Relaxed structures from a DFT study of an O vacancy holding one H in amorphous In-Ga-Zn oxide (In:Ga:Zn = 3:1:1)

They can include metastable forms and reference structures, such as a clean host or a free molecule. Learned potentials proposed many of the starting structures, and made any amorphous part.

A periodic cell (Ga14HIn42O97Zn14, charge +1), relaxed in HSE06:
168
Lattice="12.9138 0 0 0 12.9138 0 0 0 12.9138" pbc="T T T"
O 3.699 12.418 0.273
O 11.309 1.833 0.433
O 4.032 2.354 0.433
O 8.613 9.622 0.386
Ga 5.093 0.724 0.457
Ga 9.444 1.419 0.491
O 1.21 5.918 0.605
Zn 2.103 9.223 0.64
O 11.632 8.317 0.675
In 1.967 2.534 0.802
O 11.395 4.87 0.913
O 8.404 6.119 0.975
O 6.327 11.552 0.951
In 12.895 12.793 1.006
O 5.989 4.969 1.193
O 1.017 10.876 1.218
Ga 2.928 6.012 1.356
O 6.072 8.336 1.483
Ga 11.734 3.19 1.704
In 12.434 6.555 1.664
Ga 12.5 9.658 1.717
O 11.283 11.146 1.675
O 6.072 1.411 1.811
O 3.665 10.034 1.861
O 1.785 0.649 2.042
O 1.051 8.312 1.981
In 5.064 3.381 2.096
O 3.051 4.247 2.111
In 7.42 10.046 2.086
O 0.586 3.163 2.197
O 9.047 1.247 2.272
In 2.815 11.832 2.322
In 6.986 6.508 2.472
Ga 7.417 0.424 2.589
O 12.074 0.56 2.823
O 8.316 11.719 2.917
In 4.663 8.708 3.092
In 10.278 12.489 3.18
O 10.866 3.29 3.328
H 3.04 7.022 3.32
O 8.291 8.517 3.402
O 12.187 9.128 3.519
O 0.634 6.135 3.641
In 9.707 4.927 3.672
O 7.751 5.07 3.742
O 10.936 6.613 3.693
In 1.807 4.122 3.834
O 5.414 6.9 3.757
Ga 1.038 7.984 3.807
In 0.85 0.777 3.954
O 6.009 10.035 3.958
O 5.211 3.216 4.073
O 2.945 7.678 4.051
O 3.95 12.485 4.115
In 10.235 8.61 4.166
O 1.201 11.554 4.29
O 6.833 0.687 4.357
O 2.371 2.117 4.517
Zn 4.337 1.598 4.644
O 10.742 10.863 4.59
Ga 12.667 10.446 4.945
O 10.143 0.71 5.05
Zn 6.697 4.04 4.992
In 5.957 11.865 5.007
Zn 8.354 1.271 5.35
In 11.348 2.504 5.334
O 0.214 3.821 5.314
In 12.202 5.726 5.301
O 0.761 8.834 5.411
In 7.463 9.073 5.38
In 4.366 6.479 5.472
O 2.919 4.817 5.588
O 10.413 4.594 5.677
In 2.798 11.538 5.713
O 0.024 1.156 5.898
O 7.652 11.098 6.03
O 8.06 3.082 6.113
O 9.362 8.444 6.051
O 3.223 9.571 6.102
Zn 1.427 2.496 6.257
O 5.675 5.094 6.337
O 5.941 7.99 6.366
In 10.129 11.765 6.358
O 5.033 1.797 6.514
O 12.402 11.01 6.686
O 4.734 11.723 6.737
Ga 1.885 8.444 6.834
O 0.363 6.591 6.857
In 4.298 3.738 7.147
O 3.164 7.098 7.142
Zn 1.867 5.335 7.225
O 8.424 0.532 7.34
Ga 9.372 4.146 7.262
Zn 6.703 6.462 7.403
In 4.816 9.573 7.392
O 2.147 12.572 7.383
O 10.872 2.793 7.515
In 6.933 2.051 7.649
O 2.671 2.413 7.653
O 10.976 0.06 7.845
O 8.284 5.514 7.804
In 0.127 12.882 7.802
In 3.96 0.553 7.961
Zn 9.546 8.778 8.018
O 9.589 10.699 8.04
In 7.471 11.698 8.209
Zn 12.465 9.808 8.254
Ga 9.848 1.397 8.408
O 1.341 9.104 8.426
O 6.514 9.945 8.4
O 3.27 4.86 8.639
O 10.804 5.186 8.642
O 0.568 4.49 8.721
O 5.953 0.461 8.792
O 8.659 2.814 8.811
O 5.706 3.289 8.774
In 12.487 6.487 8.793
Ga 3.801 6.705 8.945
Ga 11.899 3.544 8.971
O 11.41 8.276 8.953
O 5.657 6.48 9.142
O 4.239 8.705 9.235
O 0.154 1.856 9.337
O 8.325 8.021 9.312
O 12.508 11.457 9.418
In 2.022 3.014 9.54
In 9.19 6.205 9.595
Zn 6.379 4.808 9.842
In 10.364 11.722 9.753
In 6.391 8.614 9.988
O 3.448 1.337 10.078
O 2.363 7.043 10.075
O 8.314 11.928 10.085
O 10.32 0.995 10.226
In 2.449 9.186 10.276
In 5.502 1.852 10.368
Zn 9.24 3.029 10.685
O 11.278 3.503 10.785
O 8.157 4.836 10.766
O 2.179 11.331 10.821
O 12.611 6.335 10.933
O 10.616 10.077 11.108
Ga 0.36 11.114 11.074
In 12.103 1.482 11.264
In 11.677 8.281 11.315
O 5.826 3.669 11.439
O 6.056 10.241 11.362
Zn 2.631 0.169 11.48
O 2.155 3.742 11.508
In 1.65 5.792 11.503
O 10.082 6.845 11.481
O 0.604 9.306 11.477
O 6.668 7.354 11.693
O 6.042 0.574 11.836
Zn 11.248 5.16 11.898
In 7.33 11.835 11.858
O 12.13 12.239 12.033
Zn 4.076 3.96 12.059
O 1.074 1.19 12.348
O 3.527 8.911 12.26
O 8.649 2.792 12.531
O 3.681 5.807 12.461
In 8.546 7.709 12.595
In 7.482 4.507 12.73
In 4.973 7.375 12.835
O 9.069 12.632 12.792
In 4.72 10.572 12.879
In 10.211 10.921 12.89

A periodic cell (Ga14HIn42O97Zn14, charge +1), relaxed in r2SCAN:
168
Lattice="12.9138 0 0 0 12.9138 0 0 0 12.9138" pbc="T T T"
In 8.596 7.455 0.037
In 4.898 10.726 0.201
O 3.793 12.586 0.239
Ga 9.431 1.312 0.391
O 11.309 1.722 0.358
Ga 5.123 0.942 0.475
O 3.998 2.559 0.538
In 1.913 2.563 0.614
O 8.73 9.446 0.601
O 1.053 5.987 0.652
O 11.761 8.237 0.652
Zn 2.254 9.421 0.789
O 11.407 4.742 0.877
O 0.908 10.775 0.944
In 12.886 12.77 0.904
O 6.054 4.924 1.234
H 7.095 7.483 1.188
O 8.735 5.62 1.316
O 5.638 8.982 1.334
O 6.383 11.849 1.331
Ga 2.656 6.161 1.527
Ga 12.406 9.742 1.51
Ga 11.761 3.06 1.646
O 11.179 11.153 1.573
In 12.268 6.474 1.741
O 6.094 1.61 1.84
O 1.734 0.708 1.925
O 3.582 10.358 2.002
O 8.966 1.037 2.124
O 0.634 3.174 2.123
O 2.447 7.909 2.095
In 7.403 10.01 2.156
In 5.043 3.472 2.263
O 3.14 4.601 2.341
Ga 7.294 0.223 2.461
In 2.957 12.142 2.525
In 6.973 6.396 2.594
O 12.049 0.55 2.739
In 4.398 8.786 3.141
O 8.367 11.579 3.126
In 10.254 12.456 3.103
O 10.799 3.203 3.213
In 9.65 4.912 3.235
O 12.798 9.094 3.171
O 8.246 8.441 3.422
O 10.956 6.651 3.52
O 5.188 6.879 3.517
O 0.722 6.186 3.559
Ga 1.373 7.964 3.817
In 0.802 0.89 3.874
In 1.846 4.149 3.892
O 7.823 5.236 4.024
O 5.951 9.969 4.044
O 1.3 11.63 4.078
O 5.22 3.304 4.246
In 10.217 8.558 4.171
O 6.768 0.632 4.266
O 3.942 12.573 4.372
O 2.405 2.128 4.489
O 3.038 8.134 4.647
O 10.931 10.591 4.559
Zn 4.416 1.627 4.748
Ga 12.838 10.383 4.792
O 10.069 0.624 4.953
In 5.949 11.818 4.989
Zn 6.735 4.145 5.142
O 0.189 3.798 5.208
In 12.194 5.721 5.188
Zn 8.271 1.288 5.254
In 11.256 2.505 5.261
In 4.311 6.585 5.442
O 0.568 8.699 5.424
In 7.412 8.976 5.374
O 10.408 4.614 5.482
O 2.919 4.87 5.647
O 12.908 1.22 5.833
In 2.49 11.605 5.861
O 9.296 8.252 6.007
O 7.813 11.005 6.044
O 8.115 3.085 6.099
In 9.889 11.66 6.211
Zn 1.432 2.511 6.251
O 5.678 5.263 6.39
O 5.838 8.019 6.371
O 0.162 11.178 6.481
O 5.088 1.877 6.599
O 0.362 6.461 6.761
O 2.821 9.861 6.828
Ga 1.704 8.345 6.87
O 4.978 11.744 6.87
Ga 9.483 4.279 7.118
O 8.288 0.515 7.196
In 4.326 3.868 7.17
Zn 1.877 5.323 7.285
O 3.119 7.148 7.274
O 10.771 2.737 7.437
O 2.173 12.843 7.445
Zn 6.793 6.601 7.539
In 4.723 9.546 7.455
O 2.68 2.566 7.64
O 10.874 12.872 7.63
In 0.074 0.099 7.749
In 6.966 2.176 7.689
O 10.464 10.301 7.778
O 8.222 5.337 7.909
Zn 9.524 8.655 7.933
In 3.979 0.681 8.011
Zn 12.45 9.98 7.956
In 7.035 11.858 8.002
Ga 9.781 1.294 8.335
O 6.489 9.951 8.39
O 10.82 5.099 8.469
O 0.755 8.571 8.47
In 12.527 6.582 8.727
O 5.73 3.438 8.807
O 0.573 4.527 8.776
O 3.262 4.904 8.752
O 5.912 0.576 8.949
Ga 11.883 3.545 8.884
O 8.09 7.848 8.934
O 8.578 2.562 8.971
Ga 3.804 6.744 9.028
O 0.135 1.889 9.218
O 5.642 6.559 9.228
O 10.901 7.784 9.177
O 12.584 11.505 9.302
O 4.225 8.772 9.366
In 2.04 3.121 9.578
In 9.31 6.265 9.585
In 10.422 11.584 9.554
O 8.345 11.776 9.634
Zn 6.494 4.941 9.863
In 6.452 8.7 10.015
O 10.388 0.787 10.086
O 3.411 1.463 10.128
O 2.499 7.089 10.306
In 5.426 2.105 10.42
In 2.458 9.214 10.415
Zn 9.237 3.101 10.649
O 11.253 3.448 10.722
O 8.23 4.887 10.831
O 2.158 11.35 10.784
O 12.562 6.274 10.912
O 10.514 10.021 11.012
Ga 0.334 11.111 10.998
In 12.071 1.402 11.141
In 11.592 8.218 11.254
O 0.498 9.292 11.316
In 7.314 12.13 11.356
Zn 2.684 0.147 11.462
O 5.794 3.886 11.5
O 6.155 10.432 11.455
O 2.239 3.867 11.64
In 1.565 5.858 11.577
O 10.042 6.766 11.663
O 6.801 7.448 11.692
O 6.11 0.817 11.854
Zn 11.23 5.086 11.878
O 12.081 12.196 11.957
O 1.058 1.172 12.208
Zn 4.158 4.288 12.335
O 3.578 9.126 12.309
O 8.658 2.688 12.447
O 8.978 12.598 12.532
In 5.066 7.638 12.736
In 7.545 4.375 12.81
In 10.049 10.87 12.784
O 3.694 6.11 12.871

A periodic cell (Ga14HIn42O97Zn14, charge +1), relaxed in HSE06:
168
Lattice="12.9138 0 0 0 12.9138 0 0 0 12.9138" pbc="T T T"
In 8.583 7.428 0.033
In 4.923 10.741 0.23
O 3.814 12.578 0.201
O 11.299 1.738 0.344
Ga 5.104 0.953 0.448
Ga 9.434 1.3 0.371
O 3.984 2.563 0.535
In 1.912 2.543 0.599
O 1.08 6.013 0.631
O 8.734 9.403 0.614
O 11.792 8.229 0.658
Zn 2.281 9.435 0.844
O 11.433 4.766 0.878
O 0.908 10.764 0.925
In 0.002 12.748 0.884
H 7.061 7.45 1.194
O 6.085 4.847 1.26
O 8.734 5.607 1.287
O 6.427 11.81 1.335
O 5.645 8.993 1.358
Ga 2.676 6.159 1.516
Ga 12.411 9.74 1.512
Ga 11.766 3.071 1.624
O 11.173 11.134 1.558
In 12.299 6.482 1.735
O 1.752 0.678 1.923
O 6.04 1.555 1.857
O 3.605 10.38 2.038
O 8.951 1.023 2.097
O 0.641 3.154 2.091
O 2.489 7.899 2.108
In 7.424 9.996 2.167
In 5.03 3.434 2.266
O 3.146 4.608 2.353
Ga 7.291 0.198 2.458
In 6.947 6.348 2.583
In 2.944 12.13 2.597
O 12.061 0.516 2.704
O 8.404 11.563 3.111
In 10.254 12.472 3.076
O 10.805 3.214 3.192
In 9.659 4.918 3.201
In 4.423 8.789 3.159
O 12.88 9.123 3.162
O 8.23 8.45 3.446
O 0.719 6.195 3.54
O 10.954 6.659 3.524
O 5.217 6.893 3.551
In 0.786 0.905 3.85
Ga 1.401 7.96 3.819
In 1.863 4.156 3.892
O 7.84 5.211 3.992
O 5.949 9.989 4.068
O 1.295 11.651 4.092
O 5.23 3.286 4.235
In 10.171 8.529 4.21
O 6.788 0.59 4.264
O 3.925 12.571 4.422
O 2.392 2.129 4.465
O 3.062 8.136 4.647
O 10.937 10.527 4.582
Zn 4.393 1.639 4.773
Ga 12.844 10.354 4.783
O 10.075 0.617 4.933
In 5.931 11.824 5.016
Zn 6.736 4.152 5.137
O 0.193 3.789 5.158
In 12.191 5.695 5.159
Zn 8.272 1.277 5.265
In 11.252 2.51 5.254
O 0.597 8.687 5.422
In 7.386 8.991 5.383
O 10.415 4.591 5.48
In 4.312 6.599 5.457
O 2.921 4.881 5.644
O 12.901 1.224 5.809
In 2.439 11.609 5.887
O 9.247 8.249 6.027
O 8.103 3.082 6.107
O 7.817 11.009 6.059
Zn 1.435 2.501 6.229
In 9.89 11.641 6.197
O 5.667 5.269 6.387
O 5.826 8.046 6.396
O 0.175 11.171 6.47
O 5.078 1.902 6.615
O 0.308 6.415 6.747
O 2.841 9.877 6.829
Ga 1.715 8.374 6.88
O 5.006 11.76 6.901
Ga 9.483 4.272 7.121
O 8.275 0.527 7.204
In 4.323 3.889 7.189
Zn 1.867 5.344 7.277
O 3.095 7.152 7.284
O 10.783 2.736 7.431
O 2.163 12.878 7.439
In 4.729 9.575 7.483
O 2.672 2.592 7.631
Zn 6.782 6.606 7.554
O 10.866 12.869 7.597
In 0.055 0.102 7.737
In 6.966 2.187 7.697
O 10.446 10.309 7.787
O 8.237 5.359 7.895
Zn 9.504 8.659 7.945
In 3.976 0.7 8.005
Zn 12.434 9.982 7.951
In 7.038 11.873 8.012
Ga 9.785 1.295 8.318
O 0.706 8.537 8.431
O 6.477 9.982 8.431
O 10.803 5.085 8.488
In 12.487 6.576 8.696
O 5.731 3.443 8.811
O 0.563 4.528 8.787
O 3.25 4.92 8.752
O 5.905 0.596 8.942
Ga 11.88 3.543 8.893
O 8.594 2.575 8.951
Ga 3.791 6.76 9.037
O 8.074 7.853 8.965
O 0.133 1.89 9.219
O 5.625 6.564 9.235
O 10.877 7.771 9.179
O 12.566 11.515 9.282
O 4.214 8.787 9.373
In 2.032 3.129 9.564
In 9.292 6.267 9.584
In 10.412 11.588 9.553
O 8.342 11.8 9.642
Zn 6.47 4.948 9.885
In 6.448 8.713 10.029
O 10.409 0.782 10.056
O 3.41 1.475 10.11
In 5.417 2.105 10.41
O 2.542 7.106 10.365
In 2.491 9.224 10.481
Zn 9.237 3.111 10.637
O 11.254 3.443 10.727
O 8.221 4.896 10.841
O 2.147 11.343 10.757
O 12.558 6.285 10.89
O 10.543 10.044 11.027
Ga 0.324 11.105 10.968
In 12.072 1.397 11.136
In 11.59 8.22 11.237
O 0.491 9.291 11.268
Zn 2.688 0.132 11.443
In 7.312 12.138 11.358
O 5.785 3.871 11.502
O 6.166 10.445 11.478
O 2.235 3.882 11.624
In 1.542 5.855 11.554
O 10.039 6.78 11.658
O 6.789 7.479 11.706
O 6.12 0.833 11.846
Zn 11.228 5.1 11.871
O 12.114 12.216 11.942
O 1.065 1.176 12.201
Zn 4.15 4.297 12.332
O 3.599 9.154 12.346
O 8.649 2.669 12.43
O 8.991 12.581 12.514
In 7.543 4.345 12.806
In 5.074 7.668 12.761
In 10.02 10.84 12.799
O 3.755 6.117 12.906
